Relaxed surfaces of BaTi2O5 (C2)

Miller indices refer to the conventional cell with roughly a = 16.9 Å, b = 3.9 Å, c = 9.4 Å, beta = 103.1°. A slab's termination, or an adsorbate's site, needn't be the most stable one. Unless it was free, the lattice is the bulk crystal's, which may come from another functional.

A (100) slab (6 Ba, 30 O and 12 Ti atoms), relaxed in r2SCAN with the first 21 atoms held:
48
Lattice="3.9258 0 0 0 9.4749 0 0 0 31.4356" pbc="T T F"
O 1.945 0.062 12.325
Ti 1.919 4.827 12.251
O 3.891 4.688 12.725
O 1.928 2.888 13.213
O 3.908 7.514 13.612
Ti 3.881 2.749 13.687
O 1.932 5.613 14.2
Ti 3.899 5.958 14.343
O 3.897 1.182 14.575
Ba 1.965 8.819 14.917
O 3.9 3.628 15.301
O 3.876 6.519 16.135
Ti 0.107 1.838 16.448
O 1.894 1.85 16.51
O 3.881 0 17.086
Ba 1.957 4.737 17.086
Ti 0.107 7.637 17.724
O 1.894 7.625 17.662
O 3.876 2.956 18.037
O 3.9 5.847 18.872
Ba 1.965 0.656 19.256
O 3.792 0.201 7.834
O 1.941 4.535 8.066
Ti 1.995 9.364 8.298
Ba 3.914 3.057 8.916
O 1.939 7.763 8.956
Ti 2.029 5.689 9.373
O 3.87 5.786 9.531
O 1.91 1.041 9.712
O 1.941 3.874 10.667
Ba 3.911 8.101 11.076
O 1.927 6.377 11.417
Ti 1.932 1.623 11.605
O 3.894 1.939 11.72
O 3.894 8.337 19.574
Ti 3.903 3.49 19.878
O 1.931 3.791 20.03
Ti 3.87 6.753 20.485
O 3.906 1.885 20.602
O 1.924 6.688 20.893
O 3.891 4.749 21.475
Ti 1.929 4.525 22.06
O 3.887 7.599 22.286
Ti 1.917 7.458 22.736
O 1.929 3.023 22.893
Ba 3.891 1.212 23.202
O 1.925 5.791 23.441
O 1.926 9.057 23.532

A (20-1) slab (12 Ba, 60 O and 24 Ti atoms), relaxed in r2SCAN with the first 36 atoms held:
96
Lattice="7.8517 0 0 1.9629 11.1899 0 0 0 29.7459" pbc="T T F"
O 1.928 4.806 12.425
O 5.854 4.806 12.425
Ti 3.881 4.363 12.643
Ti 7.807 4.363 12.643
O 3.881 0 12.922
O 7.807 0 12.922
Ti 1.919 6.827 13.2
Ti 5.844 6.827 13.2
O 3.891 6.384 13.419
O 7.817 6.384 13.419
Ti 4.032 1.714 13.843
Ti 7.958 1.714 13.843
O 1.934 8.542 13.752
O 5.86 8.542 13.752
O 1.894 1.677 13.893
O 5.82 1.677 13.893
O 3.9 3.77 14.382
O 7.826 3.77 14.382
Ba 3.928 10.037 14.873
Ba 7.854 10.037 14.873
O 1.932 5.925 15.098
O 5.857 5.925 15.098
Ti 3.899 6.052 15.449
Ti 7.825 6.052 15.449
O 3.876 1.302 15.741
O 7.802 1.302 15.741
O 3.908 7.644 16.1
O 7.833 7.644 16.1
Ba 1.957 3.207 16.408
Ba 5.883 3.207 16.408
O 1.945 9.961 16.717
O 5.871 9.961 16.717
O 3.876 5.113 17.075
O 7.802 5.113 17.075
Ti 3.899 0.363 17.367
Ti 7.825 0.363 17.367
O 3.819 10.219 8.014
O 7.821 10.232 8.025
Ba 7.826 3.764 8.06
Ti 5.878 10.611 8.441
Ti 1.94 10.66 8.427
O 7.827 1.163 8.714
O 3.909 1.024 8.922
O 1.827 6.126 8.897
O 5.964 6.144 8.906
O 1.834 3.446 9.633
O 5.963 3.455 9.632
Ba 3.901 7.772 9.575
Ba 7.836 7.819 9.664
O 5.819 9.79 10.055
O 1.908 9.978 10.105
Ti 1.966 5.042 10.314
Ti 5.826 5.05 10.317
O 3.894 5.222 10.761
O 7.822 5.197 10.77
Ba 1.977 1.192 10.882
Ba 5.89 1.195 10.884
O 1.955 7.488 11.486
O 5.836 7.464 11.492
O 3.86 9.533 11.941
O 7.771 9.521 11.939
Ti 2.074 9.497 12.034
Ti 5.981 9.48 12.031
O 3.897 2.632 12.083
O 7.822 2.625 12.089
O 1.927 0.494 17.728
O 5.852 0.489 17.718
Ba 1.978 7.569 17.904
Ba 5.915 7.581 17.9
O 7.789 2.641 18.379
O 3.903 2.66 18.383
O 1.871 4.742 18.936
O 5.826 4.749 18.852
Ti 4.059 4.805 19.011
Ti 7.884 4.817 18.992
O 3.987 9.104 19.058
O 7.927 9.12 19.063
O 3.891 0.097 19.473
O 7.821 0.099 19.48
O 7.826 6.486 19.74
O 3.802 6.479 19.822
Ti 7.802 10.948 19.766
Ti 3.867 10.955 19.786
Ti 3.885 2.12 20.046
Ti 7.777 2.129 20.048
O 1.937 1.623 20.388
O 5.851 1.639 20.364
O 3.846 3.785 20.723
O 7.864 3.782 20.732
Ti 4.097 8.29 20.67
Ti 7.887 8.309 20.694
O 5.85 8.049 20.948
O 1.763 7.912 21.179
O 3.842 10.046 21.328
O 7.768 10.091 21.324
Ba 1.94 5.342 21.537

A (11-1) slab (9 Ba, 45 O and 18 Ti atoms), relaxed in r2SCAN with the first 26 atoms held:
72
Lattice="8.6761 0 0 -2.9618 9.819 0 0 0 27.6783" pbc="T T F"
Ti 3.099 6.36 12.037
Ti 5.487 8.019 12.191
O -0.287 2.456 12.587
O 4.819 6.038 12.599
Ba 6.029 0.62 12.747
O 2.608 4.345 12.656
O -1.401 7.417 12.68
O 0.769 9.045 12.661
Ti 0.417 7.434 13.148
Ti 4.421 3.669 13.356
Ba 1.758 0.683 13.812
O 6.249 3.671 13.783
O 2.233 6.753 13.835
O 5.144 8.619 13.84
O 4.065 2.064 13.86
O 0.019 5.065 13.908
Ti 1.747 4.731 14.436
Ti -0.709 3.172 14.558
O 1.243 3.073 14.929
O 7.798 1.287 15.034
O 3.766 4.587 15.001
Ba 6.308 6.209 15.07
O 0.186 7.815 15.091
O 2.708 9.33 15.168
Ti 2.211 7.662 15.633
Ti 4.599 9.321 15.787
O 4.8 6.42 7.794
O 2.139 5.247 7.9
Ti 3.741 4.979 8.542
O -0.507 6.187 8.797
Ti 6.323 6.151 8.825
O 1.722 7.751 8.967
O 3.57 3.153 9.085
Ba 3.935 8.94 9.117
O 5.795 4.457 9.197
Ti 1.26 6.15 9.386
O 4.938 0.808 9.697
Ti 5.335 2.515 9.836
O 7.219 2.135 10.057
O 3.143 5.486 10.229
O 6.026 7.263 10.159
Ba -0.159 9.085 10.23
O 0.907 3.735 10.346
Ti 2.6 3.406 10.842
Ti 0.14 1.896 11.014
O 2.127 1.691 11.159
O -2.904 9.781 11.255
O 4.716 3.099 11.427
O 1.034 6.545 11.367
O 3.599 8.027 11.503
Ba -1.322 4.874 11.641
O -2.185 8.809 15.99
O -1.118 3.844 16.088
O 3.966 7.354 16.112
O 1.663 5.581 16.17
Ti -0.526 8.5 16.855
Ti 3.538 4.828 16.985
O 5.317 5.138 17.342
O 1.431 7.998 17.295
Ba 5.032 1.397 17.382
O 3.141 3.236 17.439
O 4.42 9.782 17.465
O 2.589 0.258 17.596
Ba 0.552 2.133 17.665
O -0.884 6.953 17.789
Ti 0.998 6.077 17.898
Ti 6.848 4.549 18.49
O 0.164 4.639 18.518
O 2.725 5.876 18.471
O 6.702 2.802 18.687
Ba 4.953 7.32 18.827
O 6.272 5.443 19.842

A (31-1) slab (12 Ba, 60 O and 24 Ti atoms), relaxed in r2SCAN with the first 42 atoms held:
96
Lattice="10.3004 0 0 -3.991 9.4476 0 0 0 29.2528" pbc="T T F"
O 6.78 6.818 12.2
Ti 6.368 5.066 12.267
O 3.647 7.438 12.292
O 5.951 2.949 12.441
Ti 3.355 5.749 12.439
O 3.018 3.271 12.739
Ba 1.229 8.549 12.801
Ti 2.355 1.251 12.869
O -1.721 8.757 13.042
Ba 0.252 4.04 13.073
O 7.81 4.801 13.375
Ba 5.575 8.98 13.358
Ti -1.979 6.867 13.457
Ti 7.475 2.322 13.673
O 4.887 5.12 13.659
O 7.172 0.637 13.834
Ti 4.481 3 13.818
O 4.051 1.253 13.909
O 2.413 5.82 14.195
O 1.281 1.552 14.268
O -0.413 6.342 14.493
O 9.023 2.405 14.731
O -2.949 7.188 14.925
O 6.177 2.933 15.057
O 4.536 7.501 15.347
Ti 4.124 5.749 15.414
O 1.403 8.121 15.44
O 3.706 3.632 15.589
Ti 1.11 6.432 15.587
O 0.774 3.954 15.887
Ba -1.015 9.233 15.949
Ti 0.11 1.935 16.017
Ba -1.992 4.723 16.221
O -3.965 9.44 16.189
Ba 7.322 0.216 16.506
O 5.565 5.485 16.523
Ti 6.077 7.55 16.605
Ti 5.23 3.006 16.82
O 2.643 5.804 16.807
O 4.928 1.32 16.981
Ti 2.237 3.683 16.965
O 1.806 1.936 17.057
O 7.169 4.419 7.94
O 4.051 5.055 8.432
Ti 8.465 4.149 9.076
Ti 5.663 5.072 9.094
O -0.878 5.777 9.085
O 6.075 6.762 9.072
O 8.028 2.225 9.357
O 5.27 2.303 9.482
O -0.018 3.283 9.525
O 0.85 8.086 9.492
Ba 3.82 7.717 9.571
Ti 4.863 0.532 9.869
Ba 2.735 3.377 9.922
O 9.66 0.074 9.965
Ti 0.374 6.413 10.233
Ba -2.46 8.183 10.17
Ti -0.576 1.763 10.475
O 7.193 4.364 10.523
Ti 6.812 2.345 10.706
O 6.366 0.485 10.864
O 3.491 0.732 10.908
O 4.713 5.152 11.043
O 1.877 5.625 11.054
O 0.987 1.642 11.521
O -0.609 6.676 11.646
O 8.455 2.161 11.869
O 0.063 6.577 17.175
O 9.295 2.22 17.315
O -2.686 7.123 17.521
O 6.799 3.17 17.803
O 5.001 7.925 17.98
O 3.891 3.58 18.136
O 2.166 8.277 18.48
O 1.4 4.361 18.605
Ti 1.911 6.534 18.594
Ti -1.071 6.975 18.679
O -1.117 8.676 19.07
O 7.874 0.606 19.327
Ti 7.962 2.459 19.262
Ba 0.61 0.552 19.398
O -1.694 5.341 19.432
Ti 4.067 8.149 19.562
O 3.365 6.314 19.653
O 0.485 6.53 19.776
Ba 4.833 1.027 19.887
Ba 5.93 5.266 19.876
O -0.658 2.853 19.965
Ti 0.087 4.53 19.991
O 2.517 1.939 20.148
Ti 2.821 3.665 20.143
O 6.862 2.845 20.487
O 5.401 8.001 20.62
O 4.302 3.759 20.99
O 1.33 4.338 21.21

A (111) slab (9 Ba, 45 O and 18 Ti atoms), relaxed in r2SCAN with the first 31 atoms held:
72
Lattice="8.6761 0 0 -1.1854 10.1873 0 0 0 27.5718" pbc="T T F"
Ti 4.876 7.343 11.641
O 6.596 6.719 11.812
O 1.795 5.106 12.053
Ti 3.523 4.497 12.191
Ba 2.646 0.454 12.357
O 5.542 3.995 12.489
O 5.372 8.853 12.49
O 0.602 2.574 12.74
O 0.376 7.638 12.843
Ti 7.263 8.41 12.921
O 4.01 6.353 13.192
Ti 2.194 7.32 13.186
O 4.954 1.397 13.365
O 0.01 0.019 13.648
Ba -0.591 5.096 13.683
O 2.545 8.805 13.979
Ti 5.309 2.89 14.142
O 3.496 3.863 14.123
O 7.138 2.59 14.445
O 6.92 7.67 14.513
Ti 0.179 1.69 14.642
O 2.132 1.358 14.835
O 1.962 6.218 14.831
Ba 4.843 9.732 15.023
Ti 3.987 5.727 15.107
O 5.707 5.103 15.278
O 0.907 3.489 15.518
Ti 2.635 2.88 15.656
Ba 0.573 9.025 15.823
O 4.654 2.379 15.955
O 4.484 7.237 15.956
O 3.978 8.25 8.008
O 7.023 9.217 8.406
Ti 5.694 7.9 8.555
O 6.403 6.283 9.063
O 1.194 9.091 9.228
Ti -0.394 9.989 9.527
Ti 3.096 8.911 9.62
O 5.837 3.344 9.664
O 0.741 1.61 10.1
O 5.039 8.443 10.142
O 4.497 0.313 10.174
Ba 0.292 6.74 10.222
Ti 6.139 4.768 10.455
O 8.126 4.307 10.842
O 4.357 5.537 10.806
O -0.808 9.225 11.065
Ba 6.614 1.33 11.151
Ti 1.013 3.235 11.195
O 2.92 2.994 11.332
O 2.768 7.869 11.333
O 8.402 0.989 16.242
Ti 6.384 6.77 16.321
O -0.486 5.884 16.397
Ti 1.399 5.608 16.468
O 3.072 4.734 16.574
O 2.895 9.768 16.971
Ba 7.111 3.34 17.079
O 6.646 8.543 17.059
O 2.499 2.025 17.38
Ti 4.363 1.155 17.628
O 1.62 6.792 17.778
O 6.192 0.972 17.955
O 6.061 6.102 17.989
Ti 7.862 0.044 18.26
Ba 4.003 7.851 18.439
O 0.038 9.676 18.35
Ti 1.785 1.128 18.789
O 0.067 1.674 19.081
Ba -0.668 7.294 19.096
O 3.549 0.975 19.372
O 6.215 9.172 19.565
